Relaxed surfaces of SbSeTa8 (P4)

Miller indices refer to the conventional cell with roughly a = 7.6 Å, c = 16.4 Å. A slab's termination, or an adsorbate's site, needn't be the most stable one. Unless it was free, the lattice is the bulk crystal's, which may come from another functional.

A (121) slab (20 Sb, 20 Se and 160 Ta atoms), relaxed in r2SCAN with the first 100 atoms held:
200
Lattice="16.9382 0 0 6.7753 16.6948 0 0 0 30.0543" pbc="T T F"
Ta 14.896 10.332 12.032
Ta 17.27 12.111 11.991
Se 19.701 13.174 11.965
Ta 0.654 0.554 12.076
Ta 3.065 2.144 12.07
Ta 5.435 3.762 12.109
Ta 7.799 5.442 12.064
Ta 10.163 7.073 12.056
Ta 12.524 8.733 12.076
Se 22.02 16.039 12.184
Ta 17.662 3.637 12.713
Ta 3.049 5.303 12.735
Ta 7.802 8.604 12.697
Ta 10.163 10.291 12.723
Ta 12.465 11.958 12.729
Se 14.877 13.031 12.653
Sb 17.269 15.527 12.744
Ta 12.897 0.411 12.763
Ta 15.244 2.085 12.752
Ta 5.44 6.949 12.784
Ta 8.118 0.271 13.438
Ta 10.486 1.868 13.401
Ta 12.826 3.494 13.405
Sb 15.244 5.168 13.391
Ta 17.676 6.828 13.368
Ta 20.008 8.46 13.391
Ta 5.43 10.054 13.373
Ta 7.861 11.823 13.379
Ta 10.163 13.538 13.396
Sb 12.509 15.383 13.44
Se 5.448 12.778 13.876
Ta 8.116 3.369 14.008
Ta 10.501 5.031 14.047
Ta 15.244 8.307 14.041
Ta 17.623 9.92 14.02
Ta 3.388 0.167 14.084
Ta 5.761 1.727 14.078
Ta 12.813 6.683 14.071
Ta 19.994 11.67 14.117
Sb 7.817 15.248 14.088
Se 17.563 12.635 14.563
Ta 15.595 0.006 14.719
Ta 1.014 1.596 14.71
Ta 3.388 3.224 14.718
Ta 5.751 4.892 14.718
Ta 8.11 6.561 14.656
Ta 10.48 8.189 14.699
Ta 12.866 9.778 14.702
Ta 15.244 11.412 14.685
Sb 19.995 15.104 14.784
Ta 8.121 9.644 15.349
Ta 10.495 11.424 15.308
Se 12.926 12.486 15.282
Ta 13.228 1.456 15.387
Ta 15.598 3.075 15.427
Ta 17.962 4.755 15.381
Ta 3.388 6.385 15.373
Ta 5.749 8.046 15.393
Ta 17.592 16.561 15.394
Se 15.244 15.352 15.501
Ta 10.887 2.95 16.03
Ta 17.964 7.917 16.015
Ta 20.326 9.603 16.04
Ta 5.69 11.271 16.047
Se 8.102 12.344 15.97
Ta 8.469 1.397 16.069
Ta 13.212 4.616 16.052
Ta 15.603 6.262 16.101
Sb 10.494 14.839 16.061
Ta 12.897 16.419 16.081
Ta 3.71 1.18 16.719
Ta 6.051 2.807 16.722
Sb 8.469 4.481 16.708
Ta 10.901 6.141 16.686
Ta 13.233 7.773 16.709
Ta 15.593 9.367 16.69
Ta 18.024 11.136 16.696
Ta 20.326 12.851 16.713
Sb 22.672 14.695 16.757
Ta 8.118 16.279 16.755
Se 15.611 12.09 17.193
Ta 1.34 2.682 17.325
Ta 10.847 9.232 17.337
Ta 15.924 1.04 17.395
Ta 3.726 4.344 17.364
Ta 6.037 5.995 17.388
Ta 8.469 7.62 17.359
Ta 13.219 10.983 17.434
Sb 17.979 14.561 17.405
Ta 20.326 16.174 17.401
Se 10.787 11.948 17.881
Ta 11.177 0.909 18.027
Ta 13.551 2.537 18.035
Ta 15.914 4.205 18.035
Ta 18.273 5.874 17.973
Ta 3.705 7.502 18.016
Ta 6.091 9.091 18.019
Ta 8.469 10.724 18.002
Ta 15.595 16.013 18.036
Sb 13.219 14.417 18.101
Sb 14.584 0.779 6.778
Sb 9.717 0.422 7.515
Ta 16.997 2.033 7.676
Ta 12.242 1.499 8.165
Ta 14.609 3.16 8.227
Se 4.996 0.655 8.374
Ta 16.936 4.756 8.449
Ta 7.452 1.45 8.849
Ta 9.881 2.916 8.871
Ta 12.205 4.448 8.929
Ta 14.55 6.147 8.936
Ta 16.836 7.787 9.111
Sb 7.137 16.421 9.225
Ta 2.699 1.355 9.449
Ta 5.093 2.975 9.522
Ta 9.889 5.981 9.546
Ta 14.565 9.298 9.531
Ta 16.943 10.949 9.531
Ta 7.573 4.365 9.554
Ta 12.214 7.576 9.566
Ta 19.082 12.715 9.585
Ta 16.846 13.822 9.685
Sb 5.042 5.93 9.901
Sb 19.266 15.955 9.91
Ta 14.875 0.953 10.013
Se 12.133 13.187 9.99
Ta 2.626 4.255 10.11
Ta 12.172 10.637 10.148
Ta 17.21 2.64 10.196
Ta 7.583 7.452 10.187
Ta 9.908 9.104 10.215
Ta 14.617 12.344 10.171
Ta 10.165 0.784 10.644
Sb 14.574 15.918 10.599
Ta 7.526 10.418 10.729
Se 7.269 12.995 10.686
Ta 12.54 2.394 10.772
Ta 14.878 4.088 10.784
Ta 19.557 7.359 10.792
Ta 5.122 8.946 10.826
Ta 17.23 5.753 10.868
Ta 9.813 12.424 10.977
Ta 5.401 0.718 11.268
Ta 19.593 10.438 11.322
Sb 9.814 15.748 11.313
Ta 7.806 2.286 11.41
Ta 14.887 7.254 11.417
Ta 5.053 11.87 11.43
Ta 10.175 3.91 11.465
Ta 12.524 5.572 11.462
Ta 17.251 8.887 11.475
Ta 13.556 5.718 18.626
Ta 15.917 7.343 18.619
Ta 18.295 8.96 18.641
Se 6.076 11.838 18.647
Ta 6.428 0.786 18.674
Ta 8.799 2.409 18.666
Ta 11.176 4.069 18.652
Ta 20.664 10.682 18.72
Ta 10.799 16.016 18.651
Ta 4.105 2.299 19.214
Ta 11.202 7.201 19.245
Ta 6.357 3.946 19.322
Ta 8.832 5.6 19.328
Ta 13.555 8.885 19.287
Ta 23.033 15.918 19.336
Ta 1.683 0.889 19.358
Ta 15.91 10.558 19.39
Se 18.305 11.721 19.358
Se 8.529 14.996 19.444
Ta 4.087 5.409 19.847
Ta 16.154 2.169 19.911
Ta 6.466 7.083 19.938
Ta 13.826 0.604 19.973
Ta 8.916 8.609 19.969
Ta 13.692 11.979 19.958
Ta 18.206 15.709 19.973
Ta 11.285 10.435 20.063
Sb 20.726 14.452 20.07
Sb 1.695 3.726 20.292
Ta 9.206 0.478 20.522
Ta 16.117 5.286 20.533
Ta 18.591 6.888 20.533
Ta 6.391 10.011 20.503
Ta 11.498 2.036 20.551
Ta 13.817 3.701 20.557
Ta 4.055 8.329 20.574
Se 8.758 11.204 20.645
Sb 15.234 14.542 20.639
Ta 9.243 3.574 21.01
Ta 18.646 9.851 21.148
Ta 11.537 5.202 21.166
Ta 13.846 6.843 21.155
Ta 16.255 8.237 21.188
Se 21.064 10.744 21.622
Ta 9.323 6.616 21.711
Ta 13.984 10.031 21.734
Ta 11.546 8.25 21.758
Se 16.448 10.615 22.275
Se 11.713 10.565 22.798

A (121) slab (20 Sb, 20 Se and 160 Ta atoms), relaxed in r2SCAN with the first 90 atoms held:
200
Lattice="16.9382 0 0 6.7753 16.6948 0 0 0 29.4963" pbc="T T F"
Se 8.102 12.344 12.018
Ta 8.469 1.397 12.117
Ta 10.887 2.95 12.078
Ta 13.212 4.616 12.1
Ta 15.603 6.262 12.149
Ta 17.964 7.917 12.063
Ta 20.326 9.603 12.088
Ta 5.69 11.271 12.095
Sb 10.494 14.839 12.11
Ta 12.897 16.419 12.129
Ta 10.901 6.141 12.734
Ta 15.593 9.367 12.738
Ta 18.024 11.136 12.744
Ta 3.71 1.18 12.767
Ta 6.051 2.807 12.77
Sb 8.469 4.481 12.756
Ta 13.233 7.773 12.757
Ta 20.326 12.851 12.761
Sb 22.672 14.695 12.805
Ta 8.118 16.279 12.803
Se 15.611 12.09 13.241
Ta 15.924 1.04 13.443
Ta 1.34 2.682 13.374
Ta 3.726 4.344 13.412
Ta 6.037 5.995 13.437
Ta 8.469 7.62 13.407
Ta 10.847 9.232 13.385
Ta 20.326 16.174 13.45
Ta 13.219 10.983 13.483
Sb 17.979 14.561 13.454
Se 10.787 11.948 13.929
Ta 18.273 5.874 14.021
Ta 11.177 0.909 14.076
Ta 13.551 2.537 14.083
Ta 15.914 4.205 14.083
Ta 3.705 7.502 14.064
Ta 6.091 9.091 14.068
Ta 8.469 10.724 14.05
Sb 13.219 14.417 14.149
Ta 15.595 16.013 14.084
Se 6.151 11.799 14.648
Ta 11.187 4.068 14.746
Ta 13.551 5.698 14.738
Ta 18.284 8.957 14.715
Ta 20.657 10.736 14.674
Ta 6.452 0.769 14.752
Ta 8.822 2.388 14.792
Ta 15.912 7.358 14.758
Ta 10.817 15.874 14.759
Se 8.469 14.665 14.867
Se 18.265 11.656 15.335
Ta 1.694 0.71 15.435
Ta 4.112 2.263 15.395
Ta 6.437 3.929 15.417
Ta 11.189 7.229 15.38
Ta 13.551 8.916 15.405
Ta 15.853 10.583 15.412
Sb 20.657 14.152 15.427
Ta 23.059 15.731 15.446
Ta 8.828 5.575 15.466
Ta 13.873 0.493 16.084
Ta 16.214 2.119 16.087
Sb 1.694 3.793 16.073
Ta 4.126 5.453 16.051
Ta 6.458 7.086 16.074
Ta 8.818 8.679 16.055
Ta 11.248 10.449 16.062
Ta 13.551 12.163 16.078
Sb 15.897 14.008 16.122
Ta 18.281 15.591 16.121
Se 8.836 11.403 16.558
Ta 11.503 1.994 16.691
Ta 13.889 3.657 16.729
Ta 18.632 6.933 16.724
Ta 4.072 8.545 16.702
Ta 9.149 0.353 16.761
Ta 16.2 5.308 16.754
Ta 6.444 10.296 16.8
Sb 11.204 13.874 16.771
Ta 13.551 15.487 16.767
Se 20.95 11.26 17.246
Ta 11.498 5.187 17.338
Ta 4.401 0.222 17.393
Ta 6.775 1.85 17.401
Ta 9.139 3.518 17.4
Ta 13.868 6.815 17.381
Ta 16.254 8.404 17.385
Ta 18.632 10.037 17.367
Ta 8.82 15.326 17.401
Sb 6.444 13.729 17.466
Sb 3.077 0.036 6.763
Ta 5.493 1.267 7.684
Se 22.01 16.691 7.771
Sb 17.214 16.279 8.103
Ta 0.766 0.821 8.195
Ta 3.129 2.403 8.242
Ta 5.441 4.005 8.367
Ta 7.799 5.567 8.489
Ta 12.933 0.603 8.897
Ta 15.304 2.295 8.933
Ta 5.482 6.967 8.94
Ta 17.719 3.717 8.964
Ta 3.1 5.379 8.972
Ta 7.868 8.661 8.993
Ta 10.209 10.377 9.07
Sb 15.222 5.277 9.198
Sb 12.53 15.55 9.163
Se 5.399 12.473 9.313
Se 12.449 11.876 9.435
Ta 8.137 0.452 9.495
Ta 10.541 2.001 9.538
Ta 5.475 9.951 9.547
Ta 7.986 11.782 9.537
Ta 12.867 3.545 9.605
Ta 17.754 6.774 9.574
Ta 20.068 8.454 9.605
Ta 10.392 13.517 9.591
Sb 7.876 15.191 9.841
Ta 3.388 0.166 9.993
Ta 8.063 3.318 10.025
Ta 10.546 5.053 10.101
Ta 17.698 9.794 10.14
Se 17.465 12.371 10.052
Ta 5.705 1.806 10.218
Ta 15.289 8.28 10.208
Ta 12.832 6.648 10.253
Ta 19.998 11.752 10.338
Ta 15.633 0.008 10.647
Sb 19.991 15.047 10.664
Ta 1.035 1.611 10.781
Ta 8.13 6.581 10.836
Ta 10.494 8.18 10.813
Ta 12.858 9.702 10.846
Ta 15.241 11.153 10.788
Ta 3.384 3.279 10.869
Ta 5.792 4.928 10.855
Ta 13.255 1.458 11.447
Ta 8.159 9.689 11.429
Ta 10.557 11.488 11.406
Se 15.266 15.365 11.428
Ta 17.61 16.603 11.352
Ta 15.623 3.15 11.534
Ta 18.007 4.773 11.51
Ta 3.404 6.422 11.514
Ta 5.773 8.038 11.504
Ta 16.603 0.096 18.004
Ta 2.044 1.7 18.042
Ta 4.423 3.362 17.986
Ta 6.788 5.029 17.975
Ta 9.128 6.666 17.988
Ta 11.508 8.272 18.009
Se 16.239 11.135 18.038
Ta 13.892 9.968 18.067
Ta 20.961 15.14 18.156
Ta 16.66 3.257 18.617
Ta 4.456 6.508 18.605
Se 18.571 14.218 18.578
Ta 11.923 0.163 18.72
Ta 14.319 1.643 18.74
Ta 2.051 4.885 18.707
Ta 6.777 8.26 18.658
Se 11.55 10.998 18.707
Ta 16.221 15.273 18.711
Ta 9.128 9.89 18.791
Ta 9.375 1.507 19.278
Ta 14.368 4.727 19.321
Ta 19.069 7.962 19.253
Ta 11.472 15.019 19.341
Ta 16.688 6.394 19.41
Ta 6.871 11.466 19.426
Ta 13.824 16.625 19.351
Ta 4.498 9.875 19.484
Sb 13.98 13.779 19.495
Sb 11.905 3.082 19.55
Ta 4.708 1.332 19.889
Ta 7.065 3.055 19.946
Ta 9.375 4.608 19.885
Ta 11.8 6.219 19.888
Ta 14.191 7.64 19.922
Ta 16.6 9.315 19.916
Se 18.901 10.658 19.995
Ta 6.778 14.92 20.006
Ta 9.119 16.446 19.968
Sb 9.185 13.498 20.083
Ta 16.93 1.188 20.463
Ta 2.383 2.871 20.549
Ta 4.781 4.452 20.496
Ta 7.064 6.171 20.478
Ta 9.417 7.592 20.542
Ta 11.812 9.151 20.532
Ta 21.418 16.238 20.465
Sb 21.613 13.192 20.564
Ta 17.086 4.245 21.013
Se 14.269 10.056 20.963
Ta 7.093 9.375 21.145
Ta 2.505 5.932 21.172
Ta 4.796 7.505 21.2
Ta 19.431 8.699 21.706
Se 9.592 9.934 21.679
Se 4.8 9.867 22.332

A (100) slab (10 Sb, 10 Se and 80 Ta atoms), relaxed in r2SCAN with the first 45 atoms held:
100
Lattice="7.575 0 0 0 16.3475 0 0 0 30.0657" pbc="T T F"
Ta 4.524 1.546 12.032
Ta 4.553 4.694 11.968
Ta 4.554 7.952 11.953
Ta 4.539 11.111 12.006
Se 4.496 13.881 12.051
Ta 6.842 12.845 12.709
Sb 6.822 16.343 12.748
Ta 6.802 3.101 12.769
Ta 6.821 6.33 12.767
Ta 6.803 9.555 12.755
Ta 1.467 4.694 13.523
Ta 1.452 7.952 13.522
Ta 1.504 11.111 13.537
Ta 1.531 1.546 13.553
Se 1.55 13.881 13.58
Se 3.787 0.384 14.289
Ta 3.787 3.182 14.289
Sb 3.787 6.331 14.289
Ta 3.787 9.537 14.289
Ta 3.787 12.707 14.289
Ta 6.044 1.546 15.025
Ta 6.071 11.111 15.041
Se 6.025 13.881 14.997
Ta 6.108 4.694 15.054
Ta 6.123 7.952 15.055
Ta 0.773 3.101 15.809
Ta 0.754 6.33 15.811
Ta 0.772 9.555 15.822
Sb 0.753 16.343 15.83
Ta 0.733 12.845 15.869
Ta 3.051 1.546 16.546
Se 3.079 13.881 16.526
Ta 3.022 4.694 16.609
Ta 3.021 7.952 16.624
Ta 3.035 11.111 16.572
Ta 5.307 3.101 17.303
Ta 5.309 6.33 17.322
Ta 5.321 9.555 17.304
Ta 5.368 12.845 17.343
Sb 5.328 16.343 17.323
Ta 0 1.575 18.076
Ta 0 4.697 18.076
Ta 0 7.925 18.076
Ta 0 11.211 18.076
Ta 0 14.528 18.076
Sb 0.831 0.541 7.531
Ta 5.934 2.05 7.586
Ta 5.945 4.896 7.782
Ta 6.099 7.898 7.843
Ta 0.638 3.305 8.267
Ta 0.709 6.429 8.332
Ta 0.686 9.59 8.428
Ta 0.705 12.679 8.542
Se 3.215 13.531 8.502
Ta 3.023 1.747 8.902
Ta 2.983 4.75 9.009
Ta 2.987 7.956 9.072
Ta 2.922 11.017 9.077
Sb 5.323 0.053 9.465
Ta 5.299 3.188 9.826
Ta 5.317 9.595 9.761
Ta 5.369 12.71 9.816
Ta 5.309 6.386 9.882
Ta 7.474 14.396 10.342
Ta 7.571 1.555 10.391
Ta 0.01 4.749 10.552
Ta 0.017 7.968 10.563
Ta 0.032 11.18 10.614
Sb 2.222 16.309 11.054
Ta 2.259 3.105 11.222
Ta 2.2 12.93 11.161
Ta 2.272 6.332 11.272
Ta 2.269 9.521 11.308
Ta 2.295 3.119 18.822
Ta 2.228 6.333 18.783
Ta 2.247 9.536 18.802
Ta 2.15 12.905 18.861
Sb 2.226 16.323 18.96
Ta 4.585 4.785 19.416
Ta 4.519 7.883 19.436
Ta 4.568 11.091 19.513
Ta 4.542 1.534 19.72
Se 4.549 13.855 19.681
Ta 6.789 9.4 20.124
Ta 6.774 3.16 20.273
Ta 6.734 6.305 20.414
Ta 6.871 12.807 20.379
Sb 6.894 0.146 20.648
Ta 1.537 4.721 20.94
Ta 1.473 7.861 20.953
Ta 1.433 10.848 21.048
Ta 1.618 1.808 21.062
Se 1.568 13.475 21.512
Ta 4.058 3.446 21.638
Ta 3.992 9.454 21.622
Ta 3.841 12.372 21.712
Sb 3.827 6.374 21.895
Ta 6.352 10.799 22.279
Se 3.682 1.064 22.371
Se 5.853 13.179 23.015

A (111) slab (15 Sb, 15 Se and 120 Ta atoms), relaxed in r2SCAN with the first 66 atoms held:
150
Lattice="10.7126 0 0 5.3563 17.2026 0 0 0 30.2109" pbc="T T F"
Ta 6.399 9.892 12.004
Ta 2.135 3.013 12.074
Ta 9.665 6.41 12.06
Sb 13.948 13.534 12.121
Ta 10.713 16.891 12.109
Se 11.794 10.874 12.33
Ta 7.55 4.566 12.54
Ta 4.274 7.892 12.539
Ta 10.713 1.128 12.581
Ta 8.596 15.001 12.621
Sb 5.356 2.681 13.09
Ta 2.14 6.071 13.097
Ta 9.67 9.519 13.142
Sb 6.412 13.202 13.133
Ta 13.919 16.485 13.088
Ta 7.502 7.561 13.549
Se 4.275 10.504 13.461
Ta 3.174 0.783 13.625
Ta 10.713 4.196 13.586
Ta 11.788 14.677 13.611
Ta 8.577 2.347 14.105
Ta 5.356 5.727 14.088
Ta 12.792 9.196 14.127
Ta 6.413 16.145 14.127
Sb 9.657 12.855 14.191
Se 7.439 10.192 14.413
Ta 3.163 3.876 14.649
Ta 10.713 7.318 14.609
Ta 6.456 0.446 14.654
Ta 14.994 14.327 14.678
Ta 1.069 2.015 15.119
Ta 8.573 5.418 15.089
Ta 5.356 8.74 15.075
Ta 9.656 15.816 15.131
Sb 12.834 12.524 15.203
Ta 9.613 0.137 15.596
Ta 3.21 6.886 15.607
Ta 10.713 10.47 15.642
Ta 6.466 3.538 15.679
Ta 7.473 14.003 15.668
Ta 11.761 5.078 16.127
Ta 8.634 8.547 16.109
Ta 4.288 1.677 16.15
Ta 12.863 15.475 16.17
Se 5.356 12.564 16.328
Se 3.273 9.518 16.468
Ta 9.603 3.236 16.6
Ta 6.439 6.555 16.618
Ta 7.538 17.003 16.625
Ta 10.713 13.695 16.699
Ta 4.308 4.743 17.15
Ta 11.755 8.224 17.094
Ta 7.492 1.345 17.164
Sb 8.591 11.866 17.211
Ta 5.356 15.223 17.199
Se 6.438 9.206 17.42
Ta 2.194 2.899 17.63
Ta 9.63 6.224 17.629
Ta 13.953 13.333 17.711
Ta 10.713 16.663 17.671
Sb 10.713 1.013 18.18
Ta 7.496 4.403 18.188
Ta 4.314 7.851 18.232
Sb 11.769 11.535 18.223
Ta 8.563 14.817 18.178
Se 9.631 8.836 18.551
Sb 11.375 15.723 7.446
Ta 13.898 16.93 7.813
Sb 10.557 4.482 7.889
Ta 2.247 6.035 7.934
Se 9.386 9.328 7.924
Ta 3.303 1.038 8.197
Ta 7.39 7.64 8.273
Ta 4.402 11.248 8.397
Ta 13.042 8.943 8.599
Ta 6.415 16.683 8.617
Ta 8.676 2.437 8.658
Ta 5.354 5.826 8.664
Se 12.578 11.565 8.753
Sb 15.004 14.498 8.832
Ta 7.197 10.616 9.011
Ta 6.484 0.766 9.139
Ta 3.395 3.923 9.118
Ta 10.75 7.264 9.077
Ta 1.086 2.153 9.495
Ta 9.577 16.1 9.537
Ta 8.436 5.462 9.576
Ta 5.297 8.905 9.58
Sb 7.483 14.26 9.763
Ta 10.802 10.228 10.004
Ta 9.666 0.289 10.134
Ta 6.435 3.644 10.059
Ta 3.25 7.005 10.168
Ta 8.538 8.515 10.537
Ta 5.505 12.224 10.478
Ta 12.821 15.697 10.495
Ta 4.245 1.778 10.589
Ta 11.827 5.125 10.569
Ta 3.284 10.358 10.97
Ta 9.642 3.339 11.068
Ta 6.422 6.714 11.081
Se 10.711 14.277 11.128
Ta 7.493 17.154 11.078
Se 8.659 11.18 11.188
Ta 11.798 8.217 11.549
Ta 5.382 15.31 11.519
Ta 7.552 1.497 11.601
Ta 4.299 4.891 11.579
Ta 5.347 2.52 18.641
Ta 2.109 5.938 18.662
Ta 6.458 12.946 18.733
Ta 13.861 16.349 18.728
Ta 10.683 4.047 19.128
Ta 7.51 7.424 19.14
Ta 3.176 0.699 19.154
Ta 11.757 14.478 19.212
Sb 4.333 11.13 19.338
Ta 8.523 2.222 19.646
Ta 5.331 5.642 19.633
Se 12.798 8.526 19.557
Ta 6.413 16.026 19.705
Ta 9.681 12.606 19.915
Ta 3.194 3.794 20.068
Ta 6.412 0.426 20.215
Ta 15.007 14.209 20.151
Ta 10.657 7.123 20.271
Ta 9.584 15.867 20.579
Ta 8.582 5.17 20.679
Ta 1.108 1.97 20.767
Ta 5.714 8.687 20.834
Sb 7.505 11.052 20.847
Ta 12.951 12.42 20.829
Ta 9.649 0.02 21.201
Ta 6.348 3.424 21.162
Ta 7.485 13.934 21.23
Ta 3.395 6.933 21.273
Ta 4.131 1.598 21.532
Ta 11.666 4.818 21.536
Ta 12.872 15.331 21.544
Se 8.327 7.7 21.708
Ta 5.127 12.184 21.805
Ta 9.541 2.964 21.943
Se 10.944 11.361 22.017
Ta 6.178 6.267 22.105
Ta 10.523 13.866 22.073
Ta 7.347 16.833 22.065
Ta 4.134 4.501 22.388
Ta 5.266 15.023 22.478
Sb 3.782 9.823 22.552
Se 11.816 7.137 22.656

A (211) slab (20 Sb, 20 Se and 160 Ta atoms), relaxed in r2SCAN with the first 90 atoms held:
200
Lattice="16.9382 0 0 -6.7753 16.6948 0 0 0 29.4584" pbc="T T F"
Ta 10.127 10.96 12.041
Sb 11.878 2.407 12.122
Sb 15.229 2.406 12.116
Ta -3.335 10.963 12.057
Ta -0.052 10.978 12.128
Ta 3.424 10.981 12.144
Ta 6.775 10.997 12.087
Se 1.694 2.03 12.215
Sb 5.097 2.415 12.157
Sb 8.448 2.413 12.152
Ta -0.012 7.877 12.734
Ta 3.387 7.879 12.745
Ta 10.163 7.874 12.722
Ta 13.562 7.877 12.734
Ta 6.775 7.779 12.754
Ta -5.081 15.985 12.783
Ta -1.705 16.066 12.778
Ta 1.683 16.062 12.756
Ta 5.093 16.066 12.778
Ta 8.481 16.062 12.756
Se 0.009 5.153 13.237
Se 3.328 5.163 13.286
Se 10.222 5.167 13.305
Ta 6.775 4.531 13.427
Se 13.541 5.177 13.354
Sb -5.081 12.902 13.422
Ta -1.688 12.903 13.427
Ta 1.689 12.903 13.428
Ta 5.086 12.901 13.416
Ta 8.463 12.901 13.417
Ta 0.004 1.231 14.084
Ta 3.362 1.235 14.105
Ta 6.775 1.208 14.116
Ta 10.189 1.237 14.114
Ta 13.546 1.241 14.135
Ta -1.699 9.749 14.099
Ta 1.671 9.744 14.072
Ta 5.104 9.746 14.081
Ta 8.474 9.74 14.054
Ta 11.857 9.762 14.073
Ta 5.129 6.512 14.694
Ta 8.418 6.513 14.698
Ta 11.857 6.658 14.716
Ta 0 14.845 14.749
Ta 3.359 14.84 14.71
Ta 6.815 14.842 14.721
Ta -1.643 6.532 14.79
Ta 1.647 6.533 14.794
Ta -3.359 14.856 14.788
Ta 10.123 14.853 14.777
Sb 5.103 3.095 15.439
Sb 8.454 3.093 15.433
Ta 3.351 11.647 15.359
Ta 0 11.684 15.404
Ta 6.828 11.651 15.374
Ta 10.111 11.665 15.445
Se 11.857 2.717 15.533
Sb 1.673 3.101 15.469
Sb 15.26 3.102 15.474
Ta -3.351 11.669 15.461
Ta 3.388 8.562 16.039
Ta 1.683 0.054 16.073
Ta 5.093 0.059 16.095
Ta 8.481 0.054 16.073
Ta 15.233 0.059 16.095
Ta 0 8.466 16.071
Ta -3.388 8.567 16.063
Ta 6.787 8.564 16.051
Ta 10.151 8.564 16.051
Ta 5.081 16.672 16.1
Se 10.172 5.84 16.555
Se 3.447 5.854 16.622
Se 13.491 5.851 16.604
Ta 0 5.219 16.744
Se 6.766 5.865 16.671
Ta -5.086 13.591 16.745
Ta -1.689 13.588 16.733
Ta 1.688 13.589 16.735
Sb 5.081 13.589 16.739
Ta 8.475 13.591 16.744
Ta 0 1.895 17.433
Ta 3.414 1.924 17.431
Ta 10.167 1.918 17.401
Ta 13.525 1.923 17.423
Ta -1.671 10.433 17.398
Ta 1.699 10.427 17.371
Ta 5.081 10.45 17.39
Ta 8.464 10.437 17.416
Ta 11.834 10.431 17.389
Ta 6.771 1.929 17.452
Ta -3.628 15.93 7.57
Ta 7.029 16.1 7.597
Ta 10.183 16.089 7.571
Ta 10.191 13.464 8.247
Sb 5.127 1.13 8.312
Ta 12.118 5.072 8.333
Ta -3.612 13.303 8.35
Sb 11.911 1.487 8.435
Ta -1.927 5.114 8.443
Ta 6.952 13.434 8.353
Sb 1.754 1.479 8.563
Sb 15.27 1.664 8.558
Se 8.482 0.872 8.68
Ta -3.546 10.335 9.027
Ta 10.2 10.376 9.027
Ta 6.914 10.416 9.056
Se 6.776 4.915 9.527
Ta 10.402 7.287 9.501
Ta -1.809 15.243 9.529
Ta 5.191 15.333 9.514
Ta 13.49 7.089 9.59
Ta -0.05 7.309 9.612
Ta 6.537 7.426 9.63
Ta -5.116 15.297 9.614
Ta 8.519 15.34 9.579
Se 0.185 4.625 9.728
Se 9.994 4.698 9.671
Se 3.378 4.844 9.689
Ta 3.439 7.41 9.725
Ta 1.764 15.222 9.723
Ta 13.501 3.727 9.97
Ta -1.72 12.175 10.102
Sb 1.692 12.238 10.137
Ta 5.095 12.241 10.11
Ta 8.49 12.242 10.216
Ta 11.833 12.216 10.255
Ta 6.752 0.512 10.631
Ta 3.408 0.554 10.743
Ta 10.158 0.554 10.662
Ta 13.553 0.559 10.714
Ta 0.025 0.63 10.767
Ta 8.48 9.019 10.781
Ta -1.743 9.07 10.827
Ta 11.88 9.08 10.83
Ta 1.631 9.154 10.823
Ta 5.098 9.198 10.91
Ta -1.727 5.757 11.337
Ta 1.69 5.962 11.333
Ta 11.866 5.739 11.369
Ta 5.158 5.811 11.392
Ta 8.376 5.813 11.423
Ta -3.35 14.114 11.475
Ta -0.069 14.147 11.501
Ta 3.474 14.137 11.525
Ta 6.773 14.168 11.497
Ta 10.126 14.167 11.49
Ta 11.865 7.288 18.023
Ta -3.463 15.47 17.997
Ta 0.047 15.494 18.032
Ta 6.779 15.485 18.043
Ta 10.206 15.48 18.007
Ta -1.648 7.123 18.102
Ta 1.545 7.13 18.101
Ta 5.074 7.29 18.114
Ta 3.372 15.514 18.11
Ta 8.526 7.151 18.165
Ta 3.389 12.327 18.677
Ta 6.788 12.315 18.714
Ta 10.185 12.332 18.677
Ta -3.44 12.374 18.663
Ta 0.042 12.38 18.664
Sb 15.269 3.812 18.938
Ta 8.483 0.679 19.129
Se 5.13 3.067 19.135
Sb 1.665 3.673 19.074
Ta 4.971 0.504 19.214
Ta 15.261 0.611 19.227
Ta 10.162 9.22 19.24
Ta 1.617 0.626 19.346
Sb 11.714 3.497 19.3
Ta -3.428 9.303 19.252
Ta -0.006 9.342 19.323
Ta 3.38 9.345 19.34
Ta 6.748 9.278 19.349
Ta 12 0.552 19.444
Sb 8.705 3.549 19.445
Ta 8.497 14.198 19.846
Ta 1.825 14.201 19.853
Ta 10.453 6.165 20.025
Se 3.363 6.837 20.003
Se 6.704 6.691 20.099
Ta -5.099 14.212 20.076
Ta 5.184 14.222 20.123
Sb -1.712 14.321 20.094
Se 13.353 6.622 20.173
Se -0.06 6.867 20.271
Ta 1.698 11.219 20.428
Ta -1.797 11.179 20.464
Ta 5.1 11.254 20.536
Ta 8.54 11.031 20.647
Ta 11.815 11.215 20.622
Ta -0.222 2.175 20.742
Ta 13.782 2.146 20.78
Ta 8.754 7.917 21.046
Ta -1.948 8.483 21.145
Ta 11.687 8.437 21.205
Ta 7.049 16.076 21.242
Ta 9.99 16.091 21.195
Ta 7.015 13.038 21.717
Ta 10.033 13.091 21.741
